Relaxed structures: MgBr2 on CdI2

In the stack, the two sheets are strained by up to about 3% to share a cell.

The stack (Br18Cd7I14Mg9), relaxed in r2SCAN+rVV10:
48
Lattice="11.3609 0 0 -5.6804 9.8388 0 0 0 24.2432" pbc="T T F"
I 4.869 0.94 7.018
I 0.811 2.345 7.017
I 8.116 3.75 7.019
I 4.057 5.157 7.019
I 0 6.561 7.017
I -4.058 7.969 7.018
I 3.248 9.373 7.017
Cd -0.001 0.002 8.729
Cd 7.305 1.409 8.727
Cd 3.246 2.813 8.727
Cd -0.811 4.218 8.726
Cd 6.492 5.625 8.728
Cd 2.435 7.03 8.726
Cd -1.624 8.436 8.726
I 2.436 0.479 10.44
I 9.738 1.875 10.444
I 5.683 3.283 10.444
I 1.618 4.681 10.434
I -2.443 6.098 10.431
I 4.871 7.495 10.442
I 0.819 8.904 10.422
Br 0.314 2.357 14.207
Br 4.094 2.356 14.209
Br 7.882 2.356 14.209
Br -1.574 5.631 14.225
Br 2.211 5.643 14.221
Br 5.992 5.635 14.207
Br -3.478 8.908 14.215
Br 0.307 8.915 14.232
Br 4.095 8.92 14.211
Mg 0.306 0.163 15.742
Mg 4.099 0.164 15.735
Mg 7.885 0.164 15.736
Mg -1.585 3.442 15.739
Mg 2.198 3.442 15.743
Mg 5.988 3.443 15.74
Mg -3.477 6.724 15.737
Mg 0.311 6.721 15.738
Mg 4.094 6.722 15.741
Br 2.204 1.263 17.255
Br 5.991 1.266 17.256
Br 9.777 1.266 17.256
Br 0.31 4.544 17.258
Br 4.096 4.544 17.257
Br 7.883 4.545 17.256
Br -1.583 7.824 17.256
Br 2.204 7.825 17.258
Br 5.988 7.824 17.255
